Relaxed surfaces of LuBO3 (P-62c)

Miller indices refer to the conventional cell with roughly a = 5.0 Å, c = 11.7 Å. A slab's termination, or an adsorbate's site, needn't be the most stable one. Unless it was free, the lattice is the bulk crystal's, which may come from another functional.

A (11-28) slab (36 B, 36 Lu and 108 O atoms), relaxed in r2SCAN with the first 66 atoms held:
180
Lattice="8.6663 0 0 0 22.9826 0 0 0 26.4059" pbc="T T F"
O 6.267 5.482 11.216
O 2.399 16.973 11.216
O 2.508 5.316 11.309
O 6.158 16.808 11.309
O 4.333 10.889 11.407
O 4.333 22.381 11.407
O 1.194 10.511 11.62
O 7.473 10.511 11.62
O 1.194 22.003 11.62
O 7.473 22.003 11.62
Lu 1.444 1.225 11.839
Lu 7.222 12.716 11.839
B 2.889 4.165 11.959
B 0 9.911 11.959
B 5.778 15.657 11.959
B 0 21.402 11.959
O 4.224 3.877 12.122
Lu 1.444 7.106 12.079
O 4.443 15.368 12.122
Lu 7.222 18.597 12.079
O 1.934 3.303 12.446
O 6.732 14.794 12.446
O 6.842 3.138 12.539
O 1.825 14.629 12.539
O 0 8.711 12.637
O 0 20.202 12.637
O 3.139 8.333 12.85
O 5.527 8.333 12.85
O 3.139 19.824 12.85
O 5.527 19.824 12.85
Lu 2.889 10.537 13.069
Lu 5.778 22.029 13.069
B 7.222 1.987 13.189
B 4.333 7.732 13.189
B 1.444 13.478 13.189
B 4.333 19.224 13.189
Lu 5.778 4.928 13.309
Lu 2.889 16.419 13.309
O 8.557 1.698 13.352
O 0.11 13.189 13.352
O 6.267 1.125 13.676
O 2.399 12.616 13.676
O 2.508 0.959 13.769
O 6.158 12.45 13.769
O 4.333 6.532 13.867
O 4.333 18.023 13.867
O 1.194 6.154 14.08
O 7.473 6.154 14.08
O 1.194 17.645 14.08
O 7.473 17.645 14.08
Lu 7.222 8.359 14.298
Lu 1.444 19.85 14.298
B 0 5.554 14.419
B 5.778 11.3 14.419
B 0 17.045 14.419
B 2.889 22.791 14.419
Lu 1.444 2.749 14.539
Lu 7.222 14.24 14.539
O 4.443 11.011 14.582
O 4.224 22.502 14.582
O 6.732 10.437 14.906
O 1.934 21.928 14.906
O 1.825 10.272 14.999
O 6.842 21.763 14.999
O 0 4.354 15.096
O 0 15.845 15.096
O 2.5 0.545 7.725
O 6.166 12.037 7.725
O 4.871 5.862 7.802
O 3.795 17.353 7.802
O 2.81 4.614 8.089
O 5.857 16.105 8.089
B 4.191 4.764 8.191
B 4.475 16.255 8.191
B 6.857 11.002 8.304
B 1.809 22.493 8.304
Lu 5.553 7.714 8.372
Lu 3.113 19.205 8.372
Lu 3.038 2.311 8.633
O 8.18 11.093 8.619
Lu 5.628 13.802 8.633
O 0.486 22.584 8.619
O 4.817 3.631 8.743
O 6.158 9.818 8.674
O 3.849 15.122 8.743
O 2.508 21.309 8.674
O 2.392 9.619 8.983
O 6.274 21.11 8.983
O 7.952 3.92 9.408
O 0.715 15.412 9.408
Lu 1.302 5.279 9.538
B 2.761 8.443 9.513
Lu 7.364 16.771 9.538
B 5.906 19.934 9.513
Lu 1.324 11.292 9.597
Lu 7.342 22.784 9.597
O 1.403 3.013 9.738
O 7.264 14.505 9.738
B 0.039 2.859 9.813
O 4.135 8.21 9.777
B 8.628 14.351 9.813
O 4.531 19.701 9.777
O 1.873 7.445 9.855
O 6.793 18.937 9.855
O 6.804 7.478 10.032
O 1.862 18.969 10.032
O 5.539 1.106 10.166
O 3.127 12.597 10.166
O 8.193 1.749 10.417
O 0.473 13.241 10.417
O 3.202 1.236 10.499
Lu 6.087 3.35 10.517
O 5.464 12.727 10.499
Lu 2.579 14.841 10.517
B 4.389 0.581 10.69
B 4.277 12.072 10.69
B 7.196 6.354 10.761
B 1.47 17.846 10.761
Lu 5.76 9.358 10.863
Lu 2.907 20.849 10.863
O 8.522 6.151 11.003
O 0.144 17.642 11.003
O 3.164 3.985 15.207
O 5.502 15.476 15.207
O 5.56 4.079 15.344
O 3.106 15.571 15.344
B 4.39 3.416 15.543
Lu 2.917 6.101 15.512
B 4.276 14.907 15.543
Lu 5.75 17.592 15.512
B 1.455 9.119 15.63
B 7.211 20.61 15.63
O 0.144 8.783 15.769
O 8.523 20.274 15.769
Lu 5.92 0.567 15.883
Lu 2.746 12.058 15.883
O 4.365 2.165 16.102
O 4.301 13.657 16.102
O 2.404 8.248 16.161
O 6.263 19.739 16.161
O 6.3 8.196 16.316
O 2.366 19.688 16.316
O 1.253 1.508 16.479
O 7.538 1.977 16.47
O 7.413 12.999 16.479
O 1.128 13.468 16.47
B 8.588 1.127 16.77
Lu 7.456 4.169 16.846
B 0.078 12.618 16.77
Lu 1.211 15.66 16.846
O 4.557 6.727 16.93
B 5.933 6.985 16.861
Lu 7.365 10.067 16.88
O 4.11 18.218 16.93
B 2.733 18.476 16.861
Lu 1.302 21.558 16.88
O 0.362 11.375 17.223
O 8.304 22.867 17.223
O 6.798 6.076 17.313
O 1.868 17.568 17.313
Lu 3.05 1.645 17.693
O 2.162 5.785 17.653
Lu 5.617 13.136 17.693
O 6.504 17.276 17.653
O 4.852 0.203 17.781
O 3.814 11.694 17.781
O 0.46 4.152 18.044
Lu 3.147 7.721 18.035
O 8.207 15.644 18.044
Lu 5.519 19.213 18.035
B 1.776 4.479 18.069
B 6.891 15.97 18.069
B 4.57 10.639 18.263
O 5.952 10.939 18.256
B 4.096 22.131 18.263
O 2.714 22.43 18.256
O 2.741 3.553 18.403
O 5.926 15.044 18.403
O 4.069 9.456 18.67
O 4.598 20.947 18.67

A (10-10) slab (12 B, 12 Lu and 36 O atoms), relaxed in r2SCAN:
60
Lattice="5.0035 0 0 0 11.2979 0 0 0 27.7749" pbc="T T F"
O 4.718 8.721 6.907
O 4.808 1.209 7.286
Lu 4.934 7.135 8.083
Lu 4.925 10.346 8.069
B 4.987 2.004 8.228
O 1.912 6.38 8.218
O 1.994 10.762 8.488
O 0.185 2.72 9.263
O 3.826 5.676 9.41
B 2.458 5.918 9.355
O 0.075 8.624 9.585
B 2.491 11.153 9.663
O 3.858 0.037 9.826
O 1.719 5.716 10.54
O 1.704 0.056 10.821
Lu 4.93 4.431 10.798
B 4.845 8.552 10.933
Lu 4.923 1.244 11.239
O 3.542 8.52 11.372
O 3.472 2.892 11.457
O 1.143 2.946 11.92
O 0.865 8.498 11.853
Lu 2.363 6.922 12.303
B 2.44 2.876 12.37
O 4.234 5.681 12.467
Lu 2.358 10.025 12.454
O 4.147 0 12.847
O 2.692 2.778 13.719
B 4.879 5.643 13.676
O 1.25 5.645 13.753
O 1.25 11.294 13.937
O 2.692 8.427 13.971
B 4.879 11.292 14.013
O 4.147 5.649 14.843
O 4.234 0.032 15.223
Lu 2.358 4.376 15.236
B 2.44 8.525 15.32
Lu 2.363 1.273 15.387
O 0.865 2.849 15.837
O 1.143 8.595 15.77
O 3.472 8.541 16.232
O 3.542 2.871 16.318
Lu 4.923 6.893 16.451
B 4.845 2.903 16.757
O 1.704 5.705 16.868
Lu 4.93 10.08 16.892
O 1.719 0.067 17.15
O 3.858 5.686 17.864
B 2.491 5.504 18.027
O 0.075 2.975 18.105
O 3.826 0.027 18.28
B 2.458 0.269 18.335
O 0.185 8.369 18.427
O 1.994 5.113 19.202
O 1.912 0.731 19.472
B 4.987 7.653 19.462
Lu 4.934 1.486 19.607
Lu 4.925 4.697 19.621
O 4.808 6.858 20.404
O 4.718 3.072 20.783

A (10-12) slab (12 B, 12 Lu and 36 O atoms), relaxed in r2SCAN with the first 24 atoms held:
60
Lattice="5.0035 0 0 0 14.2389 0 0 0 25.3805" pbc="T T F"
Lu 0 6.195 10.769
O 2.833 11.272 10.884
O 0.331 4.019 11.058
Lu 2.502 9.096 11.174
O 1.813 7.054 11.743
O 4.314 14.173 11.743
B 0 3.207 12.117
Lu 2.502 1.098 12.32
O 3.682 2.975 12.419
O 0.99 10.028 12.506
B 2.502 6.327 12.69
O 3.88 6.327 12.69
B 0 13.447 12.69
O 1.378 13.447 12.69
O 0.99 2.626 12.875
O 3.682 9.679 12.961
Lu 2.502 11.557 13.061
B 0 9.447 13.263
O 1.813 5.601 13.637
O 4.314 12.72 13.637
Lu 2.502 3.558 14.207
O 0.331 8.635 14.322
O 2.833 1.382 14.496
Lu 0 6.459 14.612
O 2.927 4.312 7.709
Lu 0.326 11.195 8.339
O 1.092 1.898 8.499
O 3.912 9.683 8.464
B 2.43 5.085 8.715
Lu 4.682 3.755 8.789
O 1.095 5.44 8.866
O 3.525 1.791 9.08
O 3.898 12.556 9.124
B 2.182 1.594 9.247
O 1.55 12.58 9.303
B 4.734 9.049 9.362
O 1.041 9.539 9.433
Lu 4.941 0.222 9.655
O 3.36 5.373 9.709
B 2.747 12.128 9.821
O 4.278 8.178 10.286
O 1.852 0.819 10.366
O 1.852 11.835 15.014
O 4.278 4.477 15.095
B 2.747 0.526 15.559
O 3.36 7.281 15.671
Lu 4.941 12.432 15.726
O 1.041 3.115 15.947
B 4.734 3.605 16.019
O 1.55 0.074 16.078
B 2.182 11.06 16.134
O 3.898 0.098 16.256
O 3.525 10.863 16.3
O 1.095 7.214 16.514
Lu 4.682 8.899 16.591
B 2.43 7.569 16.665
O 3.912 2.971 16.917
O 1.092 10.757 16.881
Lu 0.326 1.459 17.042
O 2.927 8.342 17.672

A (10-13) slab (16 B, 16 Lu and 48 O atoms), relaxed in r2SCAN with the first 34 atoms held:
80
Lattice="5.0035 0 0 2.5017 17.2229 0 0 0 26.0516" pbc="T T F"
Lu 2.502 7.666 10.838
O 3.682 13.912 10.839
B 5.003 13.625 11.089
B 2.502 0.435 11.325
O 3.88 0.435 11.325
Lu 5.003 2.361 11.34
Lu 2.502 15.732 11.311
B 2.502 4.468 11.562
O 1.18 4.181 11.812
Lu 5.003 10.427 11.813
O 4.314 8.312 11.964
O 5.335 12.617 11.964
O 4.314 16.757 12.109
O 3.492 3.748 12.188
O 1.378 7.411 12.747
B 5.003 7.411 12.747
O 3.492 11.075 13.305
O 6.816 15.288 13.385
O 0.331 2.205 13.529
O 4.314 6.51 13.53
Lu 5.003 4.395 13.68
O 6.184 10.641 13.682
B 2.502 10.354 13.931
Lu 5.003 12.461 14.154
B 2.502 14.387 14.168
O 3.88 14.387 14.168
Lu 5.003 16.313 14.182
B 5.003 1.198 14.405
O 3.682 0.911 14.654
Lu 2.502 7.157 14.656
O 1.813 5.042 14.806
O 2.833 9.347 14.807
O 0.99 0.477 15.031
O 6.816 13.486 14.951
O 0.803 0.669 7.819
O 4.278 4.671 7.784
O 4.029 12.748 7.758
O 5.191 8.958 7.946
Lu 4.982 11.02 8.226
O 3.59 -0.001 8.275
B 7.423 17.029 8.365
Lu 2.431 1.664 8.511
O 1.364 3.734 8.504
B 4.97 3.772 8.526
Lu 2.551 5.553 8.579
B 5 7.851 8.713
Lu 2.692 13.761 8.938
O 3.713 7.449 9.044
O 2.871 15.911 9.133
O 1.061 7.122 9.248
O 1.735 11.65 9.261
O 4.285 2.897 9.376
B 2.447 10.738 10
O 3.823 10.742 10.004
O 6 14.347 10.492
O 1.818 1.376 10.609
O 2.829 5.492 10.723
O 1.8 9.789 10.759
B 2.459 4.148 15.597
O 3.841 4.069 15.594
O 4.296 11.956 16.225
O 6.085 7.747 16.295
O 5.415 16.202 16.441
Lu 2.518 0.99 16.484
O 1.786 3.302 16.479
O 3.721 7.353 16.502
B 5.02 7.071 16.819
Lu 2.579 9.358 16.897
B 5.002 11.074 17.038
Lu 2.451 13.208 16.984
O 6.401 11.156 17.089
B 4.965 15.058 17.22
Lu 4.993 4.047 17.307
O 3.638 14.873 17.268
O 5.257 5.965 17.656
O 4.351 10.102 17.734
O 5.872 14.25 17.79
O 4.137 1.963 17.988
B 5.181 1.276 18.273
O 1.33 0.85 18.435

A (10-13) slab (32 B, 32 Lu and 96 O atoms), relaxed in r2SCAN with the first 68 atoms held:
160
Lattice="5.0035 0 0 0 34.4457 0 0 0 26.6098" pbc="T T F"
O 0.331 8.746 11.245
O 4.314 13.051 11.246
O 2.833 25.969 11.245
O 1.813 30.274 11.246
Lu 0 10.936 11.396
O 1.18 17.182 11.397
Lu 2.502 28.159 11.396
O 3.682 34.405 11.397
B 2.502 16.895 11.647
B 0 34.118 11.647
Lu 2.502 1.78 11.87
B 0 3.706 11.884
O 1.378 3.706 11.884
Lu 2.502 5.632 11.898
Lu 0 19.003 11.87
B 2.502 20.928 11.884
O 3.88 20.928 11.884
Lu 0 22.854 11.898
B 0 7.739 12.121
B 2.502 24.962 12.121
O 3.682 7.452 12.37
Lu 2.502 13.698 12.372
O 1.18 24.675 12.37
Lu 0 30.921 12.372
O 1.813 11.583 12.522
O 2.833 15.888 12.522
O 4.314 28.806 12.522
O 0.331 33.111 12.522
O 4.314 2.805 12.667
O 0.99 7.018 12.747
O 1.813 20.027 12.667
O 3.492 24.241 12.747
B 2.502 10.682 13.305
O 3.88 10.682 13.305
B 0 27.905 13.305
O 1.378 27.905 13.305
O 1.813 1.336 13.943
O 0.99 14.345 13.863
O 4.314 18.559 13.943
O 3.492 31.568 13.863
O 2.833 5.476 14.087
O 1.813 9.781 14.088
O 0.331 22.699 14.087
O 4.314 27.004 14.088
Lu 2.502 7.666 14.238
O 3.682 13.912 14.24
Lu 0 24.889 14.238
O 1.18 31.135 14.24
B 0 13.625 14.489
B 2.502 30.848 14.489
B 2.502 0.435 14.726
O 3.88 0.435 14.726
Lu 0 2.361 14.74
Lu 2.502 15.732 14.712
B 0 17.658 14.726
O 1.378 17.658 14.726
Lu 2.502 19.584 14.74
Lu 0 32.955 14.712
B 2.502 4.468 14.963
B 0 21.691 14.963
O 1.18 4.181 15.213
Lu 0 10.427 15.214
O 3.682 21.404 15.213
Lu 2.502 27.65 15.214
O 4.314 8.312 15.364
O 0.331 12.617 15.365
O 1.813 25.535 15.364
O 2.833 29.84 15.365
O 1.366 0.036 7.593
B 0.217 34.046 7.757
O 4.172 33.371 8.05
O 3.363 3.869 8.322
O 1.719 7.845 8.315
O 1.536 16.004 8.294
O 0.771 21.173 8.349
O 4.385 25.284 8.316
O 0.277 29.352 8.402
O 2.681 12.208 8.474
Lu 4.997 31.255 8.742
O 1.118 3.269 8.843
Lu 2.496 14.296 8.771
O 3.579 20.426 8.768
B 2.442 3.076 8.882
B 4.916 20.273 8.888
O 3.851 6.98 9.031
O 1.385 24.175 8.991
B 4.994 24.292 9.034
Lu 4.94 4.97 9.068
B 2.454 6.99 9.054
Lu 0.039 8.851 9.122
Lu 2.435 22.079 9.074
B 2.493 11.111 9.241
Lu 2.585 25.92 9.154
B 0.027 28.251 9.255
Lu 0.209 17.034 9.5
Lu 2.552 34.332 9.526
O 1.206 10.688 9.57
O 3.73 28.006 9.582
O 1.8 32.012 9.562
O 2.892 1.916 9.661
O 0.385 19.18 9.662
O 3.553 10.368 9.78
O 4.266 14.922 9.774
O 1.09 27.581 9.782
O 1.804 6.078 9.906
O 4.247 23.468 9.865
O 1.343 14.008 10.54
B 4.97 14.01 10.515
B 2.464 31.168 10.453
O 3.847 31.262 10.472
O 0.989 0.329 10.937
O 3.499 17.598 11.02
O 4.314 4.617 11.141
O 1.819 21.865 11.145
O 4.321 16.722 15.465
O 1.812 33.97 15.469
O 0.997 20.988 15.59
O 3.491 3.812 15.673
O 1.345 7.325 16.137
B 2.468 24.576 16.094
O 3.845 24.578 16.07
B 4.965 7.419 16.157
O 1.745 15.118 16.745
O 4.306 32.509 16.704
O 3.592 11.005 16.828
O 1.764 23.664 16.836
O 1.051 28.219 16.83
O 0.39 2.224 16.949
O 2.886 19.407 16.948
O 4.302 6.574 17.048
O 1.229 10.58 17.028
O 3.708 27.899 17.04
Lu 0.05 4.254 17.084
Lu 2.71 21.553 17.11
B 2.529 10.336 17.355
B 4.995 27.475 17.369
Lu 0.083 12.666 17.456
Lu 4.937 16.507 17.536
Lu 2.541 29.735 17.488
Lu 2.438 33.617 17.542
B 2.492 14.295 17.576
O 3.887 14.411 17.619
O 1.35 31.607 17.579
B 4.955 31.597 17.556
B 4.944 1.065 17.728
B 2.414 18.314 17.722
O 3.62 0.872 17.767
O 1.077 18.16 17.842
Lu 4.998 24.29 17.838
Lu 2.496 7.331 17.868
O 0.179 26.378 18.136
O 2.779 9.234 18.208
O 0.861 0.272 18.288
O 1.883 13.302 18.294
O 3.273 17.413 18.261
O 4.038 22.582 18.316
O 4.221 30.741 18.295
O 1.67 5.216 18.56
B 2.719 4.541 18.853
O 3.867 4.104 19.017
